Relaxed point defects in Ta3O6N (Cm)

Each is one defect in a periodic cell, named by the atoms that it adds and removes. Nearby atoms may have rearranged, and its site needn't be the most stable one. Unless it was free, the lattice is the bulk crystal's, which may come from another functional.

Tc in place of one Ta atom (N9O54Ta26Tc, atomic moments summing to 1.9 μB), loosely relaxed in r2SCAN:
90
Lattice="0 11.564 0 -10.3618 5.782 0.0003 -5.9618 0 10.3267" pbc="T T T"
Ta -0.021 3.857 0.001
O -10.007 7.747 0.013
Ta -0.022 7.71 0.001
Ta -7.746 7.766 0.043
O -9.997 11.564 0.019
Ta -7.682 11.563 0.049
O -10.01 15.383 0.012
Ta -7.746 15.36 0.044
O -3.719 3.855 1.834
O -10.478 5.782 1.848
O -3.719 7.711 1.835
O -3.721 11.565 1.835
O -7.91 3.849 1.879
O -7.909 7.712 1.879
O -10.483 9.665 1.914
O -7.87 11.563 1.89
O -10.482 13.465 1.914
O -5.873 3.856 3.693
O -5.873 7.721 3.693
O -5.87 11.571 3.706
Ta -7.697 3.851 3.835
Ta -3.886 3.855 3.846
Ta -10.454 5.785 3.801
O -8.217 5.78 3.807
Ta -7.698 7.707 3.834
Ta -3.887 7.709 3.847
Ta -10.45 9.641 3.84
O -8.207 9.635 3.832
Ta -3.898 11.564 3.813
Ta -10.45 13.494 3.84
O -8.207 13.49 3.832
O -3.9 1.927 3.862
O -12.277 5.775 3.928
O -3.914 5.782 3.854
O -9.934 7.712 3.856
O -3.901 9.638 3.862
O -9.914 11.566 3.888
Ta -7.7 11.561 3.851
O -9.934 15.419 3.856
O -12.279 9.638 3.981
O -12.279 13.479 3.981
O -7.682 3.865 5.772
O -10.318 5.784 5.788
O -7.682 7.696 5.772
O -10.27 9.636 5.818
O -7.633 11.562 5.802
O -10.271 13.495 5.818
O -4.038 3.855 5.852
O -4.038 7.71 5.852
O -4.047 11.564 5.85
Ta -7.742 3.853 7.64
Ta -10.444 5.783 7.637
Ta -7.742 7.702 7.639
Ta -14.313 5.78 7.672
O -8.189 5.78 7.711
Ta -14.316 9.641 7.695
Ta -10.434 9.636 7.657
O -8.151 9.628 7.723
Ta -7.73 11.56 7.676
Ta -14.316 13.484 7.695
Ta -10.435 13.494 7.657
O -8.153 13.496 7.722
O -12.263 9.631 7.828
O -12.263 13.494 7.828
O -12.277 5.78 7.863
N -9.905 3.857 8.084
N -9.905 7.707 8.084
N -9.874 11.564 8.089
N -5.885 3.879 8.169
O -14.101 7.704 8.182
N -5.885 7.692 8.169
O -14.082 11.563 8.166
N -5.866 11.568 8.238
O -14.103 15.423 8.182
O -7.894 3.868 9.9
O -10.007 5.782 9.901
O -7.894 7.682 9.901
O -9.982 9.631 9.907
O -7.857 11.559 9.903
O -9.984 13.497 9.906
N -14.213 9.65 10.006
N -14.213 13.476 10.006
N -14.298 5.781 10.054
O -11.858 3.858 10.288
Ta -9.889 3.857 10.324
Tc -16.187 5.783 10.324
O -11.857 7.707 10.288
Ta -9.889 7.71 10.325
O -11.808 11.563 10.274
Ta -9.781 11.566 10.309

Tc in place of one Ta atom (N9O54Ta26Tc, charge -2, atomic moments summing to 1.9 μB), loosely relaxed in r2SCAN:
90
Lattice="0 11.564 0 -10.3618 5.782 0.0003 -5.9618 0 10.3267" pbc="T T T"
Ta -0.014 3.843 0.002
Ta -0.004 7.71 -0.001
Ta -7.797 7.714 0.06
Ta -7.706 11.562 0.05
Ta -7.822 15.423 0.07
O -3.724 3.854 1.832
O -3.72 7.712 1.832
O -3.742 11.564 1.841
O -7.951 3.849 1.915
O -10.345 5.781 1.903
O -7.942 7.713 1.908
O -10.466 9.66 1.925
O -7.876 11.562 1.907
O -10.463 13.469 1.923
O -5.873 3.86 3.703
Ta -10.427 5.785 3.746
O -5.871 7.72 3.701
O -5.861 11.571 3.733
O -3.907 1.932 3.836
Ta -3.88 3.854 3.842
O -3.911 5.783 3.82
Ta -3.88 7.711 3.846
Ta -10.437 9.64 3.844
O -3.906 9.634 3.836
Ta -3.863 11.564 3.84
Ta -10.436 13.494 3.842
Ta -7.699 3.851 3.859
O -12.27 5.777 3.922
O -8.188 5.781 3.858
O -9.923 7.724 3.882
Ta -7.698 7.708 3.85
O -8.202 9.64 3.854
O -9.917 11.565 3.893
Ta -7.686 11.562 3.862
O -8.201 13.485 3.856
O -9.925 15.407 3.885
O -12.272 9.635 3.983
O -12.272 13.482 3.981
O -7.691 3.846 5.799
O -4.03 3.868 5.841
O -10.276 5.783 5.786
O -7.687 7.713 5.794
O -4.027 7.701 5.843
O -10.266 9.647 5.825
O -7.652 11.562 5.822
O -4.002 11.566 5.84
O -10.267 13.482 5.824
Ta -10.421 5.783 7.611
Ta -7.747 3.849 7.675
Ta -14.279 5.784 7.695
O -8.19 5.779 7.719
Ta -7.745 7.705 7.667
Ta -14.319 9.645 7.702
Ta -10.433 9.644 7.667
O -8.152 9.631 7.746
Ta -7.708 11.558 7.706
Ta -14.316 13.486 7.704
Ta -10.431 13.483 7.665
O -8.157 13.492 7.745
O -12.251 5.78 7.796
O -12.261 9.639 7.811
O -12.26 13.484 7.81
N -9.923 3.852 8.093
O -14.117 7.726 8.139
N -9.917 7.711 8.089
O -14.084 11.564 8.144
N -9.888 11.563 8.091
O -14.12 15.405 8.144
N -5.889 3.892 8.151
N -5.887 7.677 8.151
N -5.839 11.568 8.184
O -7.909 3.884 9.901
N -14.099 5.789 9.943
O -10.041 5.784 9.912
O -7.904 7.667 9.899
O -9.991 9.631 9.902
O -7.884 11.559 9.921
O -9.995 13.494 9.905
N -14.224 9.654 9.98
N -14.22 13.47 9.98
O -11.899 3.824 10.324
Ta -9.948 3.855 10.318
Tc -16.155 5.779 10.269
O -11.886 7.747 10.318
Ta -9.925 7.708 10.318
O -16.039 7.756 10.28
O -15.989 11.561 10.326
O -11.834 11.562 10.271
Ta -9.778 11.565 10.315
O -16.041 15.368 10.276

Tc in place of one Ta atom (N9O54Ta26Tc, charge -1, atomic moments summing to 2.8 μB), loosely relaxed in r2SCAN:
90
Lattice="0 11.564 0 -10.3618 5.782 0.0003 -5.9618 0 10.3267" pbc="T T T"
Ta -0.011 3.846 0
Ta -7.752 7.716 0.045
O -10.01 11.565 0.018
Ta -7.714 11.563 0.05
Ta -7.753 15.41 0.047
O -3.715 3.849 1.836
O -3.716 7.716 1.836
O -3.744 11.564 1.846
O -7.911 3.835 1.889
O -10.414 5.782 1.897
O -7.91 7.725 1.888
O -10.481 9.658 1.915
O -7.881 11.563 1.896
O -10.48 13.472 1.915
O -5.87 3.862 3.698
Ta -10.438 5.785 3.739
O -5.87 7.714 3.698
O -5.865 11.57 3.726
Ta -7.696 3.851 3.837
Ta -3.881 3.853 3.848
O -8.196 5.78 3.828
O -3.91 5.782 3.839
Ta -7.696 7.707 3.835
Ta -3.881 7.71 3.849
Ta -10.442 9.638 3.841
O -8.203 9.638 3.839
Ta -3.865 11.564 3.847
Ta -10.442 13.495 3.841
O -8.203 13.487 3.84
O -3.913 1.929 3.856
O -12.278 5.776 3.949
O -9.92 7.721 3.871
O -3.914 9.634 3.856
O -9.92 11.565 3.885
Ta -7.687 11.561 3.854
O -9.92 15.41 3.871
O -12.275 9.63 3.983
O -12.275 13.486 3.982
O -7.677 3.85 5.78
O -10.288 5.783 5.791
O -7.678 7.711 5.779
O -10.272 9.643 5.821
O -7.664 11.563 5.806
O -10.272 13.488 5.821
O -4.033 3.862 5.852
O -4.033 7.702 5.852
O -4.029 11.564 5.859
Ta -7.744 3.85 7.646
Ta -10.428 5.783 7.612
Ta -7.744 7.705 7.645
Ta -14.292 5.78 7.699
O -8.177 5.78 7.716
Ta -14.318 9.64 7.702
Ta -10.437 9.639 7.661
O -8.158 9.631 7.734
Ta -7.737 11.56 7.679
Ta -14.318 13.485 7.702
Ta -10.437 13.491 7.661
O -8.16 13.494 7.733
O -12.261 5.78 7.834
O -12.265 9.633 7.824
O -12.265 13.492 7.823
N -9.905 3.857 8.088
N -9.903 7.708 8.088
N -9.898 11.564 8.085
N -5.887 3.881 8.162
O -14.096 7.715 8.167
N -5.888 7.69 8.162
O -14.084 11.563 8.166
N -5.865 11.569 8.184
O -14.097 15.412 8.167
O -7.894 3.86 9.899
O -9.996 5.782 9.921
O -7.894 7.691 9.901
O -10.003 9.631 9.907
O -7.916 11.559 9.906
O -10.003 13.498 9.907
N -14.202 5.782 10.015
N -14.225 9.643 10.003
N -14.225 13.483 10.002
Tc -16.247 5.783 10.245
O -11.858 3.857 10.293
Ta -9.893 3.858 10.322
O -15.984 7.741 10.314
O -11.858 7.707 10.292
Ta -9.892 7.709 10.323
Ta -5.973 7.721 10.326
O -11.839 11.568 10.272
Ta -9.817 11.566 10.325
O -15.986 15.389 10.313

Tc in place of one Ta atom (N9O54Ta26Tc, charge -4), loosely relaxed in r2SCAN:
90
Lattice="0 11.564 0 -10.3618 5.782 0.0003 -5.9618 0 10.3267" pbc="T T T"
O -5.971 3.763 0.007
O -5.971 7.807 0.013
O -10.025 11.565 0.018
Ta -3.867 11.566 0.027
Ta -7.938 7.692 0.078
Ta -7.732 11.563 0.127
Ta -7.941 15.437 0.078
O -3.739 3.869 1.813
O -10.234 5.78 1.811
O -3.738 7.696 1.813
O -3.779 11.564 1.849
O -7.957 3.838 1.924
O -7.96 7.722 1.924
O -10.479 9.652 1.912
O -10.481 13.478 1.91
O -7.857 11.562 1.963
Ta -10.396 5.782 3.629
O -5.878 3.843 3.712
O -5.878 7.733 3.712
O -3.908 1.933 3.802
Ta -3.875 3.848 3.813
O -12.243 5.775 3.813
O -8.156 5.78 3.846
O -3.936 5.782 3.807
O -9.918 7.728 3.846
Ta -3.875 7.715 3.817
Ta -10.432 9.64 3.823
O -3.908 9.631 3.801
O -5.856 11.57 3.848
Ta -10.432 13.491 3.819
O -9.918 15.401 3.844
Ta -7.703 3.845 3.874
Ta -7.704 7.713 3.873
O -8.207 9.639 3.868
O -9.931 11.565 3.881
O -8.208 13.485 3.867
O -12.275 9.643 3.97
Ta -7.682 11.562 3.996
Ta -3.836 11.563 3.959
O -12.275 13.474 3.97
O -10.219 5.782 5.713
O -7.711 3.837 5.803
O -4.016 3.858 5.828
O -7.712 7.718 5.802
O -4.018 7.709 5.829
O -10.271 9.635 5.812
O -10.271 13.496 5.811
O -7.78 11.563 5.871
O -3.839 11.561 5.855
Ta -10.379 5.784 7.533
Ta -10.427 13.466 7.65
Ta -7.748 3.842 7.697
O -12.185 5.778 7.674
O -8.163 5.778 7.699
Ta -7.749 7.712 7.695
Ta -14.305 9.655 7.696
Ta -10.427 9.664 7.653
Ta -14.303 13.472 7.698
Ta -14.239 5.782 7.824
O -12.258 9.633 7.796
O -8.141 9.637 7.756
O -12.259 13.491 7.794
O -8.15 13.487 7.76
Ta -7.678 11.559 7.871
N -5.805 11.584 7.915
N -9.925 3.851 8.088
N -5.885 3.898 8.123
N -9.922 7.714 8.086
N -5.886 7.672 8.125
O -14.086 11.564 8.102
N -9.959 11.565 8.088
O -14.114 7.746 8.158
O -14.117 15.383 8.158
O -7.914 3.903 9.875
N -13.831 5.784 9.909
O -10.079 5.785 9.902
O -7.912 7.654 9.875
O -9.978 9.64 9.895
O -7.872 11.554 9.915
O -9.978 13.486 9.9
N -14.23 9.683 9.975
N -14.226 13.443 9.977
Tc -16.004 5.784 10.114
O -16.06 7.771 10.236
O -16.052 15.356 10.233
Ta -10.053 3.858 10.293
Ta -5.997 3.855 10.308
Ta -10.052 7.708 10.296
Ta -5.996 7.709 10.305
O -11.845 11.563 10.299

Tc in place of one Ta atom (N9O54Ta26Tc, charge -3, atomic moments summing to 1 μB), loosely relaxed in r2SCAN:
90
Lattice="0 11.564 0 -10.3618 5.782 0.0003 -5.9618 0 10.3267" pbc="T T T"
O -5.963 3.764 0.01
O -5.965 7.804 0.014
O -10.036 11.566 0.026
Ta -3.866 11.566 0.024
Ta -7.907 7.696 0.085
Ta -7.725 11.563 0.117
Ta -7.905 15.429 0.086
O -3.734 3.868 1.814
O -10.254 5.781 1.814
O -3.733 7.697 1.814
O -3.771 11.564 1.845
O -7.957 3.848 1.926
O -7.961 7.71 1.926
O -10.473 9.643 1.906
O -10.472 13.489 1.904
O -7.859 11.562 1.954
Ta -10.399 5.784 3.638
O -5.874 3.844 3.711
O -5.875 7.733 3.71
O -3.904 1.932 3.804
Ta -3.875 3.849 3.815
O -12.242 5.775 3.822
O -8.158 5.78 3.849
O -3.929 5.782 3.812
O -9.92 7.724 3.85
Ta -3.875 7.714 3.816
Ta -10.433 9.639 3.827
O -3.904 9.632 3.803
O -5.855 11.571 3.836
Ta -10.433 13.494 3.824
O -9.919 15.406 3.85
Ta -7.697 3.847 3.878
Ta -7.698 7.712 3.877
O -8.207 9.639 3.862
O -9.935 11.565 3.871
Ta -3.837 11.563 3.946
O -8.207 13.486 3.862
O -12.271 9.641 3.967
Ta -7.677 11.562 3.973
O -12.271 13.477 3.965
O -10.225 5.783 5.714
O -7.702 3.836 5.807
O -4.02 3.855 5.832
O -7.703 7.722 5.806
O -4.02 7.71 5.832
O -10.274 9.635 5.807
O -10.274 13.497 5.805
O -7.773 11.562 5.862
O -3.848 11.562 5.853
Ta -10.38 5.783 7.534
Ta -10.432 13.471 7.649
Ta -7.75 3.842 7.696
O -12.19 5.779 7.679
O -8.167 5.779 7.696
Ta -7.75 7.712 7.694
Ta -14.305 9.651 7.695
Ta -10.434 9.659 7.652
Ta -14.303 13.474 7.695
Ta -14.232 5.781 7.802
O -12.264 9.628 7.8
O -8.156 9.638 7.752
Ta -7.696 11.558 7.836
O -12.263 13.496 7.798
O -8.163 13.486 7.754
N -5.81 11.581 7.958
N -9.923 3.853 8.087
N -5.888 3.89 8.145
N -9.92 7.712 8.086
N -5.887 7.682 8.145
O -14.092 11.563 8.11
N -9.962 11.564 8.079
O -14.12 7.739 8.164
O -14.122 15.388 8.163
O -7.91 3.9 9.881
N -13.864 5.782 9.898
O -10.076 5.784 9.902
O -7.908 7.658 9.879
O -9.983 9.639 9.89
O -7.883 11.554 9.89
O -9.982 13.488 9.895
N -14.232 9.677 9.982
N -14.226 13.449 9.982
Tc -16.044 5.784 10.11
O -16.053 7.757 10.248
O -16.042 15.371 10.246
Ta -10.033 3.858 10.298
Ta -5.993 3.858 10.308
Ta -10.036 7.707 10.299
Ta -5.993 7.707 10.304
O -11.844 11.563 10.292

Tc in place of one Ta atom (N24O144Ta71Tc, charge +2), loosely relaxed in r2SCAN:
240
Lattice="5.9618 -7.7093 -10.3267 5.9618 7.7093 -10.3267 14.7617 0 10.3261" pbc="T T T"
O 11.816 -0.001 -18.878
O 10.023 0 -16.753
Ta 11.843 0 -16.784
O 14.067 0 -16.845
O 14.603 -1.92 -14.886
O 11.985 0 -14.858
O 14.603 1.921 -14.888
Ta 11.854 -3.854 -12.994
Ta 7.976 -3.848 -12.962
Ta 14.549 -1.927 -13.018
Ta 7.974 0.002 -12.954
Ta 11.853 0.001 -12.989
Ta 14.548 1.928 -13.019
Ta 7.975 3.85 -12.962
Ta 11.854 3.856 -12.994
O 14.118 0.001 -12.945
O 10.019 -3.886 -12.807
O 10.028 0 -12.804
O 10.02 3.888 -12.81
N 12.389 -1.926 -12.564
N 22.817 0 -12.55
N 12.389 1.927 -12.564
O 8.192 -1.933 -12.478
N 16.406 -1.924 -12.486
O 18.565 0 -12.482
O 8.193 1.936 -12.48
N 16.406 1.925 -12.487
O 14.409 -1.922 -10.76
O 12.309 0.001 -10.751
O 14.408 1.924 -10.761
O 12.308 -3.854 -10.741
N 18.429 -1.924 -10.655
O 24.886 -0.007 -10.715
N 18.428 1.925 -10.655
O 12.306 3.856 -10.742
N 8.059 -3.851 -10.63
N 8.058 0.004 -10.648
N 8.062 3.857 -10.634
O 10.448 -5.776 -10.356
O 10.454 -1.921 -10.357
O 20.844 0.001 -10.358
O 10.453 1.924 -10.358
O 10.443 5.784 -10.359
O 6.256 -5.816 -10.32
Ta 8.615 -5.723 -10.284
O 6.298 -1.921 -10.31
Ta 8.611 -1.908 -10.282
Ta 12.427 -1.925 -10.318
Ta 16.33 -1.923 -10.329
O 16.689 0.001 -10.311
Ta 18.98 0.001 -10.299
Ta 22.79 -0.001 -10.309
O 6.301 1.941 -10.312
Ta 8.61 1.917 -10.282
Ta 12.426 1.928 -10.318
Ta 16.329 1.926 -10.33
Ta 8.607 5.729 -10.282
O 6.273 5.823 -10.319
O 8.395 -5.803 -8.462
O 12.626 -5.778 -8.487
O 18.792 -3.858 -8.456
O 8.416 -1.919 -8.45
O 12.622 -1.923 -8.489
O 18.801 0 -8.463
O 22.992 -0.001 -8.485
O 12.622 1.925 -8.489
O 18.792 3.859 -8.456
O 8.399 5.804 -8.459
O 12.623 5.78 -8.488
O 5.858 -3.881 -8.426
O 16.206 -1.928 -8.427
O 5.834 0.004 -8.424
O 8.417 1.924 -8.45
O 16.206 1.928 -8.428
O 5.854 3.875 -8.424
O 10.453 -5.777 -6.648
O 20.819 -3.85 -6.636
O 10.453 -1.924 -6.634
O 20.823 0 -6.641
O 10.453 1.925 -6.634
O 20.819 3.85 -6.637
O 10.454 5.776 -6.644
O 6.384 -5.793 -6.496
Ta 8.635 -5.781 -6.497
Ta 12.445 -5.781 -6.47
Ta 16.239 -5.781 -6.489
Ta 5.872 -3.852 -6.479
O 8.113 -3.857 -6.513
O 12.415 -3.854 -6.487
O 16.761 -3.856 -6.463
Ta 18.991 -3.853 -6.509
O 6.386 -1.929 -6.466
Ta 8.632 -1.926 -6.495
Ta 12.442 -1.926 -6.471
Ta 16.236 -1.927 -6.494
O 18.477 -1.927 -6.513
O 22.792 -1.928 -6.464
Ta 5.871 0.001 -6.489
O 8.106 0 -6.5
O 12.415 0 -6.487
O 16.763 0 -6.47
Ta 18.99 0 -6.511
Ta 22.791 0 -6.476
O 6.387 1.929 -6.462
Ta 8.632 1.926 -6.495
Ta 12.442 1.927 -6.472
Ta 16.236 1.928 -6.494
O 18.477 1.926 -6.514
O 22.793 1.928 -6.465
Ta 5.871 3.852 -6.48
O 8.113 3.858 -6.511
O 12.416 3.855 -6.487
O 16.761 3.856 -6.464
Ta 18.991 3.853 -6.509
O 6.384 5.792 -6.496
Ta 8.636 5.78 -6.495
Ta 12.445 5.781 -6.47
Ta 16.239 5.782 -6.489
O 4.048 -3.843 -6.355
O 4.047 3.845 -6.351
O 14.412 -5.783 -6.34
O 14.41 -1.926 -6.348
O 4.044 0.001 -6.338
O 14.41 1.927 -6.349
O 14.412 5.784 -6.341
O 19.022 -3.856 -4.558
O 8.646 -1.929 -4.554
O 19.022 0 -4.565
O 8.648 1.93 -4.554
O 19.021 3.854 -4.559
O 12.293 -5.781 -4.474
O 16.434 -5.79 -4.508
O 6.051 -3.875 -4.514
O 22.654 -3.862 -4.47
O 12.292 -1.926 -4.474
O 16.42 -1.928 -4.518
O 6.034 0 -4.505
O 22.688 0.001 -4.474
O 12.292 1.926 -4.474
O 16.42 1.928 -4.519
O 6.05 3.876 -4.512
O 22.656 3.862 -4.471
O 12.293 5.782 -4.474
O 16.432 5.789 -4.509
Ta 16.264 -5.776 -2.672
Ta 18.953 -3.847 -2.702
Ta 8.588 -1.93 -2.69
Ta 16.255 -1.93 -2.681
Ta 2.075 0 -2.678
Ta 5.91 0.001 -2.667
Ta 18.948 -0.001 -2.707
Ta 8.59 1.931 -2.691
Ta 16.255 1.929 -2.681
Ta 18.954 3.844 -2.702
Ta 16.263 5.775 -2.672
Ta 12.376 -5.782 -2.63
O 18.571 -5.785 -2.592
O 8.161 -3.855 -2.609
Ta 12.376 -1.927 -2.63
O 18.535 -1.926 -2.609
O 8.151 0.001 -2.609
Ta 12.377 1.927 -2.631
O 18.534 1.925 -2.61
O 8.161 3.856 -2.608
Ta 12.376 5.782 -2.63
O 18.569 5.782 -2.596
O 14.441 -5.792 -2.491
O 14.43 -1.93 -2.495
O 4.056 0.004 -2.455
O 14.43 1.93 -2.495
O 14.441 5.793 -2.491
O 12.599 -3.856 -2.157
N 16.808 -3.861 -2.24
N 6.432 -1.926 -2.234
N 10.443 -1.926 -2.153
O 12.597 0 -2.154
N 16.797 0 -2.242
N 20.808 0.003 -2.156
N 6.433 1.928 -2.234
N 10.444 1.928 -2.153
O 12.6 3.857 -2.157
N 16.806 3.86 -2.24
N 20.811 -3.864 -2.139
O 2.202 -1.899 -2.124
O 2.2 1.903 -2.118
N 20.812 3.865 -2.143
O 16.755 -5.789 -0.414
O 18.805 -3.837 -0.419
O 8.444 -1.925 -0.425
O 16.71 -1.93 -0.422
O 6.342 0.002 -0.41
O 18.805 0.003 -0.432
O 8.446 1.927 -0.424
O 16.71 1.93 -0.422
O 18.805 3.843 -0.421
O 16.751 5.788 -0.415
N 12.463 -1.928 -0.325
N 1.99 0.004 -0.256
N 12.464 1.928 -0.325
O 10.718 -3.856 0.015
Ta 13.002 -3.856 0.032
O 14.857 -3.874 -0.042
Ta 16.809 -3.852 0.006
Ta 20.699 -3.82 0.008
Ta 6.47 -1.927 0.01
Ta 10.368 -1.927 0.001
Tc 0.112 0.023 -0.038
O 10.717 0.001 0.018
Ta 13 0 0.035
O 14.853 0 -0.04
Ta 16.809 0 -0.022
Ta 20.711 0.019 -0.002
Ta 6.477 1.931 0.011
Ta 10.371 1.93 0.002
O 10.719 3.858 0.015
Ta 13.004 3.857 0.032
O 14.858 3.873 -0.042
Ta 16.811 3.852 0.006
Ta 20.701 3.862 0.007
O 17.017 -3.849 1.839
O 17.029 0.001 1.821
O 17.018 3.85 1.839
O 10.245 -1.924 1.906
O 12.833 0 1.877
O 10.246 1.925 1.906
O 14.858 0 3.682
Ta 16.834 -3.854 3.845
O 12.517 -1.926 3.824
O 6.45 0 3.839
Ta 13.031 0 3.82
Ta 16.838 0.001 3.796
O 12.517 1.926 3.824
Ta 16.835 3.855 3.846
O 16.822 -1.924 3.853
O 10.807 0 3.872
O 16.822 1.925 3.853
O 13.105 0 5.788
O 16.659 0.002 5.846
Ta 12.965 -0.002 7.636
N 14.865 -0.001 8.309
